Relaxed structures from a DFT study of these cases:
- In on Si's site with added H near the interface of SiO2 on Si(001)
- In on Si's site near the interface of SiO2 on Si(001)

They can include metastable forms and reference structures, such as a clean host or a free molecule. Learned potentials proposed many of the starting structures, and made any amorphous part.

A periodic cell (H7InO86Si165, charge +1, net moment 1 μB), relaxed in r2SCAN:
259
Lattice="12.1738 0 0 0 12.1738 0 -0.3008 0.1299 29.8115" pbc="T T T"
O 0.976 8.325 -0.001
O 5.978 6.067 0.099
Si 9.368 11.246 0.108
O 3.815 1.389 0.209
Si 2.47 8.951 0.399
Si 2.264 0.927 0.529
O 10.423 10.081 0.473
Si 4.49 5.552 0.633
Si 11.737 7.674 0.625
Si 7.121 10.565 0.621
Si 5.294 1.923 0.69
Si 11.912 3.909 0.722
Si 7.467 6.616 0.663
Si 9.564 3.282 0.884
O 9.891 0.297 1.014
Si 2.326 10.984 1.677
Si 3.525 7.34 1.823
Si 6.118 0.077 1.916
Si 1.118 2.435 1.942
Si 7.208 8.587 1.925
Si 10.913 9.428 1.918
Si 8.42 4.964 2.027
Si 12.11 5.865 1.98
Si 4.825 3.735 2.068
Si 9.666 1.393 2.212
Si 4.177 11.56 3.137
Si 5.332 8.008 3.236
Si 0.519 10.414 3.157
Si 2.922 3.138 3.31
Si 1.772 6.638 3.255
Si 9.043 9.087 3.322
Si 7.808 0.686 3.426
Si 11.587 1.781 3.441
Si 6.65 4.283 3.402
Si 10.253 5.551 3.379
Si 1.129 8.547 4.54
Si 3.549 1.218 4.557
Si 5.995 6.175 4.638
Si 4.752 9.805 4.621
Si 10.882 3.675 4.686
Si 2.367 4.913 4.721
Si 8.444 10.957 4.66
Si -0.046 12.108 4.715
Si 7.209 2.48 4.78
Si 9.655 7.34 4.753
Si 1.782 0.606 6.011
Si 5.336 1.838 6.012
Si 0.523 4.301 6.043
Si 4.206 5.524 6.036
Si 11.524 7.968 6.013
Si 2.933 9.154 5.969
Si 6.591 10.372 5.999
Si 10.261 11.549 6.035
Si 9.073 3.064 6.067
Si 7.804 6.732 6.053
Si 9.667 1.217 7.388
Si 1.143 2.449 7.363
Si 4.777 3.671 7.382
Si 8.436 4.894 7.398
Si -0.075 6.132 7.385
Si 3.568 7.349 7.373
Si 7.197 8.562 7.393
Si 10.88 9.754 7.412
Si 2.359 10.964 7.376
Si 5.99 12.202 7.369
Si 7.822 0.637 8.733
Si 11.491 1.839 8.729
Si 2.955 3.073 8.741
Si 6.617 4.259 8.745
Si 10.271 5.516 8.744
Si 1.753 6.718 8.742
Si 4.173 11.584 8.733
Si 5.389 7.935 8.763
Si 9.027 9.152 8.753
Si 0.529 10.391 8.755
Si -0.073 0.048 10.12
Si 3.555 1.241 10.097
Si 7.234 2.454 10.121
Si 10.889 3.67 10.085
Si 2.366 4.892 10.11
Si 6.004 6.078 10.109
Si 9.611 7.312 10.106
Si 1.124 8.541 10.081
Si 4.79 9.78 10.093
Si 8.436 10.997 10.1
Si 5.387 1.84 11.448
Si 11.449 7.932 11.423
Si 2.956 9.143 11.42
Si 1.743 0.65 11.5
Si 9.069 3.103 11.476
Si 0.55 4.25 11.457
Si 4.194 5.481 11.494
Si 7.814 6.676 11.517
Si 6.605 10.392 11.461
Si 10.256 11.63 11.46
Si 12.037 6.077 12.713
Si 9.683 1.3 12.838
Si 4.801 3.632 12.85
Si 3.634 7.367 12.768
Si 7.193 8.552 12.795
Si 10.829 9.764 12.76
Si 2.329 10.938 12.783
Si 5.99 12.215 12.828
Si 1.18 2.477 12.913
Si 8.43 4.857 12.935
Si 8.99 9.217 14.123
Si 0.469 10.342 14.108
Si 4.148 11.504 14.137
Si 7.817 0.756 14.157
Si 11.498 1.895 14.248
Si 10.35 5.532 14.206
Si 5.386 7.972 14.191
Si 3.076 2.945 14.299
Si 6.568 4.213 14.291
In 1.744 6.649 14.352
Si 8.348 11.079 15.433
Si 5.973 6.146 15.505
Si 9.712 7.435 15.454
Si -0.114 12.138 15.468
Si 3.612 1.053 15.615
Si 4.751 9.757 15.585
Si 10.933 3.723 15.657
Si 0.963 8.687 15.706
Si 7.145 2.389 15.758
Si 2.652 4.704 15.773
Si 7.94 6.59 16.671
Si 1.79 0.133 16.835
Si 6.431 10.922 16.794
Si 10.216 11.488 16.767
Si 8.889 3.549 16.905
Si 2.802 9.42 16.911
Si 5.535 1.045 17.017
Si 0.747 4.192 16.959
H 0.816 6.539 16.989
Si 11.149 8.578 16.965
Si 4.416 5.514 17.144
O 8.321 5.071 17.152
O 10.558 10.015 17.429
O 2.403 10.912 17.461
O 0.498 5.837 17.612
H 9.958 0.277 17.87
H 5.065 4.412 17.918
O 7.829 7.606 17.943
O 1.219 0.901 18.154
O 3.04 8.399 18.193
O 6.917 10.164 18.182
O 9.219 3.078 18.443
O 0.945 3.469 18.409
O 11.314 7.838 18.427
Si 4.153 7.311 18.696
Si 7.033 8.686 18.84
O 10.48 5.359 18.921
Si 11.695 6.376 18.921
O 5.524 8.125 18.991
Si 1.569 2.137 19.119
Si 4.6 1.367 19.218
O 3.186 2.221 19.252
Si 9.693 4.106 19.608
O 4.321 12.043 19.817
O 5.623 2.157 20.197
O 0.448 6.345 20.2
O 3.722 6.73 20.173
O 7.841 8.812 20.227
O 8.457 4.71 20.424
O 0.804 1.934 20.526
O 10.766 3.379 20.529
H 2.137 11.018 20.605
O 6.091 5.739 20.796
O 8.011 1.469 21.059
O 8.721 11.143 21.14
Si 3.469 11.4 21.068
O 10.6 0.848 21.171
Si 11.544 2.168 21.24
H 2.456 7.951 21.164
Si 4.729 6.361 21.418
Si 6.569 2.042 21.507
Si 7.304 4.952 21.518
Si 8.128 9.699 21.554
Si 9.106 0.439 21.664
Si 0.564 6.95 21.709
O 4.219 10.103 21.681
O 1.736 8.049 21.797
O 6.78 3.534 22.097
O 11.332 7.647 22.061
O 3.363 0.361 22.218
O 5.082 7.709 22.22
O 4.028 5.244 22.342
O 6.73 9.832 22.339
O 9.206 9.026 22.529
O 5.881 1.094 22.637
Si 5.242 9.271 22.605
O 0.794 5.664 22.655
O 11.779 2.643 22.763
O 7.802 5.864 22.759
Si 4.357 1.145 23.218
O 3.917 2.693 23.176
O 9.977 4.572 23.214
Si 10.405 8.238 23.239
O 9.008 0.555 23.275
Si 3.891 4.234 23.603
Si 10.998 3.513 23.885
Si 8.965 5.657 23.869
O 9.762 7.036 24.121
Si 1.084 5.301 24.199
O 11.307 9.153 24.227
O 4.978 9.441 24.201
O 2.465 4.498 24.304
O 11.288 0.241 24.459
Si 9.838 0.939 24.601
O 4.262 0.457 24.688
O 5.056 4.512 24.697
O 10.087 2.526 24.778
O -0.089 4.328 24.761
O 1.146 6.673 25.032
O 1.702 12.005 24.954
O 4.81 7.055 25.132
O 8.378 5.115 25.262
Si 5.438 8.51 25.453
O 7.066 8.493 25.593
Si 0.223 12.168 25.598
Si 11.187 9.388 25.838
Si 3.092 12.283 25.756
O 9.053 0.439 25.896
Si 4.951 5.627 25.87
O 9.591 9.436 26.084
O -0.237 10.762 26.299
Si 1.121 7.384 26.483
O 2.266 8.528 26.501
O 0.315 1.331 26.552
O 11.867 8.144 26.641
Si 8.077 9.262 26.61
O 2.913 1.403 26.725
Si 7.748 5.071 26.743
O 3.313 11.011 26.725
O 3.675 5.265 26.773
O 6.284 5.752 26.764
O 7.45 10.743 26.818
O 4.825 8.978 26.882
O 7.453 3.546 27.175
Si 8.269 12.089 27.184
Si 3.329 9.486 27.252
Si 1.558 1.936 27.446
O 1.748 3.557 27.608
O 1.382 6.215 27.594
O 7.259 1.027 27.759
Si 2.474 5.013 27.812
O 8.741 5.861 27.757
O 8.181 8.462 28.009
Si 7.281 2.511 28.395
O 9.323 11.727 28.356
Si 8.746 7.144 28.781
O 3.026 9.389 28.843
O 1.27 1.217 28.874
H -0.157 4.279 29.126
O 5.89 2.616 29.237
H 6.033 10.478 29.189
O 8.559 2.79 29.34
O 3.155 5.154 29.279
O 10.275 7.414 29.318

A periodic cell (H7InO86Si165), relaxed in r2SCAN:
259
Lattice="12.1738 0 0 0 12.1738 0 -0.3008 0.1299 29.8115" pbc="T T T"
O 0.978 8.325 -0.003
O 5.982 6.067 0.098
Si 9.366 11.246 0.114
O 3.818 1.388 0.205
Si 2.471 8.95 0.406
Si 2.268 0.923 0.537
O 10.427 10.087 0.477
Si 4.494 5.552 0.641
Si 11.74 7.676 0.633
Si 7.121 10.563 0.629
Si 5.295 1.921 0.697
Si 11.917 3.908 0.729
Si 7.469 6.616 0.67
Si 9.569 3.284 0.89
O 9.885 0.305 1.008
Si 2.328 10.982 1.679
Si 3.527 7.339 1.825
Si 6.119 0.078 1.921
Si 1.124 2.433 1.946
Si 7.21 8.585 1.931
Si 10.917 9.429 1.923
Si 8.423 4.965 2.032
Si 12.112 5.866 1.982
Si 4.828 3.734 2.07
Si 9.668 1.394 2.216
Si 4.178 11.56 3.144
Si 5.332 8.007 3.243
Si 0.522 10.415 3.164
Si 2.925 3.139 3.316
Si 1.773 6.638 3.261
Si 9.047 9.088 3.327
Si 7.811 0.687 3.43
Si 11.59 1.779 3.444
Si 6.652 4.284 3.407
Si 10.257 5.553 3.385
Si 1.13 8.546 4.544
Si 3.55 1.218 4.562
Si 5.997 6.175 4.643
Si 4.752 9.804 4.626
Si 10.886 3.674 4.689
Si 2.371 4.914 4.725
Si 8.445 10.956 4.662
Si -0.044 12.107 4.721
Si 7.211 2.481 4.784
Si 9.658 7.34 4.759
Si 1.784 0.606 6.019
Si 5.337 1.839 6.017
Si 0.526 4.302 6.047
Si 4.207 5.525 6.043
Si 11.527 7.967 6.021
Si 2.933 9.153 5.975
Si 6.594 10.371 6.004
Si 10.264 11.546 6.04
Si 9.075 3.065 6.071
Si 7.806 6.733 6.058
Si 9.669 1.215 7.388
Si 1.146 2.451 7.371
Si 4.779 3.672 7.389
Si 8.44 4.894 7.404
Si -0.071 6.13 7.392
Si 3.569 7.349 7.382
Si 7.199 8.562 7.398
Si 10.882 9.752 7.419
Si 2.359 10.963 7.383
Si 5.991 12.201 7.372
Si 7.826 0.636 8.736
Si 11.49 1.838 8.732
Si 10.271 5.516 8.748
Si 4.179 11.582 8.738
Si 2.954 3.079 8.751
Si 6.616 4.263 8.75
Si 1.753 6.718 8.751
Si 5.392 7.937 8.767
Si 9.032 9.146 8.758
Si 0.535 10.384 8.766
Si -0.07 0.048 10.123
Si 3.556 1.241 10.099
Si 7.235 2.454 10.122
Si 10.89 3.667 10.089
Si 2.366 4.897 10.128
Si 6.001 6.08 10.119
Si 9.619 7.31 10.117
Si 1.127 8.537 10.101
Si 4.791 9.78 10.102
Si 8.44 10.995 10.102
Si 5.386 1.841 11.45
Si 11.453 7.917 11.435
Si 2.97 9.137 11.428
Si 1.746 0.649 11.504
Si 9.064 3.104 11.478
Si 0.538 4.254 11.462
Si 4.19 5.499 11.505
Si 7.814 6.676 11.515
Si 6.616 10.39 11.461
Si 10.264 11.625 11.465
Si 12.036 6.066 12.748
Si 9.684 1.299 12.836
Si 4.792 3.637 12.848
Si 3.635 7.376 12.808
Si 7.217 8.556 12.802
Si 10.845 9.759 12.767
Si 2.337 10.935 12.784
Si 5.994 12.214 12.826
Si 1.176 2.479 12.911
Si 8.414 4.855 12.941
Si 9.009 9.219 14.122
Si 0.486 10.335 14.11
Si 4.156 11.503 14.137
Si 7.819 0.756 14.157
Si 11.498 1.89 14.249
Si 10.322 5.521 14.192
Si 5.413 7.984 14.176
Si 3.069 2.95 14.294
Si 6.551 4.216 14.286
In 1.742 6.652 14.343
Si 8.354 11.08 15.432
Si 5.976 6.156 15.503
Si 9.716 7.43 15.458
Si -0.107 12.132 15.464
Si 3.614 1.058 15.606
Si 4.758 9.753 15.585
Si 10.93 3.724 15.651
Si 0.975 8.688 15.724
Si 7.144 2.395 15.752
Si 2.646 4.706 15.772
Si 7.941 6.589 16.664
Si 1.797 0.137 16.828
Si 6.435 10.919 16.789
Si 10.223 11.485 16.763
Si 8.89 3.55 16.899
Si 0.746 4.191 16.949
Si 2.808 9.43 16.911
Si 5.538 1.046 17.008
H 0.796 6.54 16.962
Si 11.155 8.577 16.958
Si 4.411 5.522 17.133
O 8.324 5.071 17.159
O 10.553 10.011 17.431
O 2.424 10.928 17.467
O 0.496 5.84 17.602
H 9.973 0.275 17.868
H 5.069 4.433 17.919
O 7.829 7.601 17.946
O 1.222 0.907 18.149
O 3.049 8.418 18.207
O 6.917 10.163 18.184
O 9.215 3.077 18.444
O 0.938 3.477 18.411
O 11.314 7.84 18.43
Si 4.154 7.317 18.688
Si 7.035 8.684 18.835
O 10.482 5.36 18.922
Si 11.697 6.377 18.908
O 5.529 8.121 19.005
Si 1.569 2.144 19.111
Si 4.602 1.372 19.206
O 3.185 2.225 19.256
Si 9.691 4.107 19.601
O 4.329 12.051 19.821
O 5.622 2.162 20.195
O 0.445 6.338 20.195
O 3.722 6.731 20.17
O 7.845 8.812 20.227
O 8.46 4.712 20.427
O 0.803 1.936 20.521
O 10.758 3.379 20.531
H 2.142 11.02 20.602
O 6.093 5.74 20.799
O 8.01 1.467 21.061
H 2.454 7.941 21.143
O 8.724 11.142 21.145
Si 3.473 11.405 21.063
O 10.601 0.849 21.174
Si 11.544 2.17 21.234
Si 4.729 6.365 21.411
Si 6.567 2.043 21.502
Si 7.306 4.952 21.517
Si 8.13 9.696 21.55
Si 9.107 0.439 21.664
Si 0.565 6.946 21.698
O 4.223 10.111 21.683
O 1.741 8.042 21.784
O 6.781 3.533 22.098
O 11.337 7.648 22.061
O 3.359 0.362 22.22
O 5.082 7.71 22.22
O 4.029 5.247 22.34
O 6.735 9.831 22.341
O 9.208 9.024 22.529
O 5.879 1.096 22.634
Si 5.244 9.272 22.603
O 0.794 5.665 22.652
O 11.781 2.643 22.76
O 7.801 5.861 22.764
Si 4.355 1.146 23.215
O 3.916 2.695 23.176
O 9.977 4.571 23.215
Si 10.407 8.236 23.236
O 9.01 0.556 23.278
Si 3.893 4.238 23.599
Si 11.001 3.512 23.882
Si 8.966 5.655 23.871
O 9.765 7.034 24.12
Si 1.086 5.304 24.196
O 11.307 9.152 24.227
O 4.98 9.441 24.2
O 2.468 4.502 24.302
O 11.292 0.241 24.46
Si 9.842 0.938 24.603
O 4.262 0.459 24.686
O 5.058 4.514 24.694
O 10.093 2.526 24.779
O -0.086 4.329 24.758
O 1.147 6.674 25.03
O 1.704 12.003 24.955
O 4.81 7.056 25.132
O 8.382 5.116 25.266
Si 5.439 8.511 25.453
O 7.066 8.494 25.594
Si 0.226 12.167 25.6
Si 11.187 9.386 25.838
Si 3.094 12.282 25.757
O 9.06 0.438 25.899
Si 4.952 5.627 25.869
O 9.592 9.433 26.085
O -0.236 10.76 26.298
Si 1.124 7.383 26.483
O 2.268 8.527 26.5
O 0.319 1.329 26.555
O 11.87 8.143 26.64
Si 8.077 9.263 26.613
O 2.915 1.401 26.725
Si 7.751 5.074 26.748
O 3.316 11.008 26.722
O 3.677 5.262 26.77
O 6.286 5.755 26.761
O 7.452 10.746 26.813
O 4.826 8.977 26.882
O 7.453 3.55 27.179
Si 8.273 12.089 27.187
Si 3.33 9.484 27.256
Si 1.562 1.933 27.453
O 1.754 3.554 27.608
O 1.385 6.212 27.591
O 7.265 1.032 27.755
Si 2.478 5.011 27.815
O 8.742 5.867 27.758
O 8.18 8.463 28.011
Si 7.284 2.514 28.401
O 9.322 11.722 28.359
Si 8.746 7.148 28.79
O 3.025 9.388 28.843
O 1.274 1.211 28.876
H -0.157 4.277 29.131
O 5.892 2.613 29.239
H 6.039 10.477 29.193
O 8.564 2.794 29.34
O 3.161 5.155 29.278
O 10.277 7.42 29.318

A periodic cell (H7InO86Si165), relaxed in HSE06:
259
Lattice="12.1738 0 0 0 12.1738 0 -0.3008 0.1299 29.8115" pbc="T T T"
O 0.973 8.33 0.03
O 5.983 6.08 0.126
Si 9.373 11.26 0.133
O 3.822 1.378 0.244
Si 2.466 8.954 0.42
O 10.438 10.113 0.51
Si 2.271 0.924 0.563
Si 4.493 5.56 0.647
Si 5.3 1.917 0.715
Si 7.468 6.626 0.69
Si 11.732 7.684 0.652
Si 7.132 10.57 0.652
Si 11.914 3.913 0.76
Si 9.568 3.297 0.922
O 9.873 0.328 1.019
Si 2.33 10.983 1.699
Si 3.526 7.344 1.835
Si 6.122 0.079 1.942
Si 7.211 8.593 1.95
Si 10.919 9.438 1.943
Si 1.125 2.438 1.965
Si 12.11 5.876 2.001
Si 4.829 3.74 2.074
Si 8.423 4.98 2.054
Si 9.666 1.404 2.235
Si 0.527 10.417 3.181
Si 4.18 11.562 3.156
Si 2.929 3.147 3.323
Si 1.776 6.645 3.271
Si 5.33 8.014 3.251
Si 9.047 9.092 3.341
Si 7.81 0.692 3.446
Si 6.649 4.291 3.414
Si 10.258 5.562 3.4
Si 11.593 1.781 3.455
Si 3.553 1.225 4.563
Si 5.998 6.183 4.645
Si 1.135 8.55 4.553
Si 4.753 9.809 4.636
Si 10.889 3.679 4.69
Si 2.375 4.921 4.731
Si 8.445 10.96 4.67
Si -0.042 12.111 4.731
Si 7.211 2.491 4.788
Si 9.661 7.348 4.771
Si 1.788 0.615 6.018
Si 5.337 1.849 6.014
Si 0.528 4.307 6.046
Si 4.211 5.534 6.045
Si 11.532 7.974 6.025
Si 2.936 9.159 5.981
Si 6.595 10.378 6.007
Si 10.263 11.551 6.042
Si 9.078 3.072 6.068
Si 7.806 6.739 6.058
Si 5.996 0.042 7.364
Si 9.668 1.221 7.381
Si 1.149 2.458 7.366
Si 4.782 3.681 7.385
Si 8.445 4.901 7.396
Si -0.068 6.134 7.388
Si 3.573 7.356 7.381
Si 7.2 8.568 7.394
Si 10.884 9.759 7.417
Si 2.363 10.973 7.38
Si 7.826 0.65 8.729
Si 11.491 1.839 8.716
Si 2.957 3.09 8.742
Si 6.625 4.266 8.739
Si 10.275 5.519 8.739
Si 1.757 6.721 8.743
Si 9.033 9.154 8.749
Si 4.185 11.601 8.725
Si 5.396 7.944 8.762
Si 0.536 10.398 8.756
Si -0.069 0.058 10.113
Si 3.559 1.255 10.087
Si 7.238 2.465 10.119
Si 10.885 3.662 10.068
Si 2.366 4.904 10.121
Si 6.017 6.084 10.101
Si 9.621 7.315 10.1
Si 1.127 8.545 10.077
Si 4.807 9.801 10.078
Si 8.441 11.006 10.084
Si 5.383 1.858 11.441
Si 0.53 4.239 11.437
Si 11.454 7.933 11.408
Si 2.971 9.178 11.379
Si 6.624 10.405 11.448
Si 10.259 11.641 11.443
Si 1.747 0.672 11.487
Si 9.069 3.113 11.471
Si 4.207 5.501 11.481
Si 7.824 6.679 11.502
Si 11.996 6.059 12.698
Si 3.709 7.441 12.729
Si 10.832 9.77 12.734
Si 5.999 0.056 12.807
Si 9.685 1.306 12.825
Si 7.244 8.569 12.776
Si 2.348 10.959 12.751
Si 1.177 2.483 12.912
Si 4.788 3.645 12.851
Si 8.426 4.867 12.933
Si 0.48 10.362 14.045
Si 7.816 0.772 14.142
In 1.902 6.371 14.088
Si 5.453 7.99 14.148
Si 9.022 9.227 14.112
Si 4.163 11.512 14.108
Si 11.492 1.894 14.243
Si 10.329 5.521 14.2
Si 3.067 2.951 14.311
Si 6.562 4.215 14.273
H 0.8 7.391 15.38
Si 8.351 11.092 15.404
Si 5.987 6.158 15.473
Si 9.738 7.449 15.452
Si 4.782 9.757 15.531
Si -0.114 12.124 15.453
Si 3.616 1.043 15.593
Si 10.95 3.729 15.646
Si 7.147 2.399 15.75
Si 2.633 4.684 15.826
Si 0.882 8.844 15.783
Si 7.95 6.605 16.63
Si 1.803 0.107 16.806
Si 6.434 10.927 16.761
Si 10.201 11.496 16.755
Si 8.902 3.568 16.88
Si 2.864 9.382 16.862
Si 5.533 1.039 16.998
Si 0.691 4.312 17.011
Si 11.093 8.602 17.043
O 8.32 5.084 17.102
Si 4.438 5.515 17.105
O 2.425 10.87 17.379
O 10.466 10.037 17.47
O 0.38 5.805 17.603
H 9.962 0.331 17.819
H 5.105 4.415 17.864
O 7.83 7.624 17.899
O 3.098 8.386 18.147
O 1.255 0.815 18.162
O 6.892 10.16 18.15
O 0.941 3.385 18.338
O 9.214 3.114 18.424
O 11.274 7.856 18.474
Si 4.184 7.287 18.672
Si 7.04 8.688 18.809
Si 11.694 6.351 18.857
O 10.377 5.449 19.01
O 5.549 8.099 18.993
Si 1.561 2.096 19.082
Si 4.584 1.339 19.209
O 3.178 2.196 19.238
Si 9.673 4.129 19.607
O 4.294 12.026 19.824
O 3.734 6.717 20.147
O 5.615 2.115 20.191
O 0.416 6.335 20.179
O 7.855 8.834 20.189
O 0.785 1.903 20.49
O 10.762 3.371 20.488
O 8.414 4.622 20.463
H 2.125 10.985 20.631
O 6.089 5.733 20.816
O 7.988 1.458 21.098
H 2.425 7.936 21.091
Si 3.454 11.388 21.082
O 10.578 0.851 21.167
Si 11.532 2.166 21.203
O 8.706 11.145 21.156
Si 4.716 6.352 21.404
Si 6.537 2.019 21.515
Si 7.274 4.913 21.541
Si 8.126 9.689 21.533
Si 9.097 0.436 21.679
Si 0.546 6.952 21.66
O 1.719 8.054 21.733
O 4.222 10.109 21.706
O 6.71 3.509 22.113
O 11.335 7.658 22.066
O 3.337 0.349 22.231
O 5.044 7.694 22.224
O 4.015 5.226 22.318
O 6.728 9.787 22.32
O 9.202 9.018 22.508
O 5.847 1.074 22.644
O 0.801 5.69 22.637
Si 5.238 9.251 22.606
O 11.77 2.643 22.727
O 7.775 5.811 22.79
Si 4.328 1.135 23.227
O 3.893 2.683 23.191
O 9.974 4.567 23.215
Si 10.393 8.232 23.227
O 9.022 0.542 23.293
Si 3.881 4.232 23.586
Si 11.007 3.508 23.859
Si 8.961 5.64 23.876
O 9.738 7.032 24.099
Si 1.085 5.314 24.171
O 11.274 9.148 24.234
O 4.996 9.421 24.205
O 2.465 4.515 24.289
O 11.295 0.242 24.486
Si 9.848 0.941 24.612
O 4.241 0.456 24.7
O -0.077 4.326 24.725
O 5.048 4.52 24.675
O 10.108 2.525 24.766
O 1.145 6.67 25.028
O 1.694 11.998 24.98
O 4.809 7.053 25.165
O 8.41 5.11 25.288
Si 5.436 8.508 25.472
O 7.059 8.502 25.632
Si 0.22 12.156 25.626
Si 11.179 9.372 25.843
Si 3.083 12.278 25.776
O 9.065 0.456 25.915
Si 4.952 5.611 25.867
O 9.591 9.416 26.117
O -0.245 10.744 26.306
Si 1.126 7.372 26.479
O 2.264 8.519 26.515
O 0.319 1.307 26.593
O 11.873 8.131 26.636
Si 8.077 9.268 26.641
O 2.91 1.392 26.749
O 6.289 5.728 26.75
O 3.301 11.005 26.74
Si 7.76 5.07 26.758
O 3.689 5.224 26.774
O 7.469 10.757 26.834
O 4.813 8.986 26.891
O 7.47 3.551 27.206
Si 8.288 12.1 27.203
Si 3.318 9.482 27.268
Si 1.561 1.924 27.478
O 1.755 3.544 27.635
O 1.397 6.199 27.58
O 7.286 1.039 27.782
Si 2.487 5 27.817
O 8.729 5.879 27.777
O 8.173 8.473 28.041
Si 7.294 2.519 28.426
O 9.331 11.728 28.379
Si 8.741 7.155 28.807
O 1.282 1.214 28.906
O 3.013 9.389 28.855
H -0.165 4.278 29.161
H 6.046 10.484 29.221
O 5.9 2.6 29.26
O 3.168 5.171 29.278
O 10.266 7.426 29.346
O 8.56 2.817 29.375
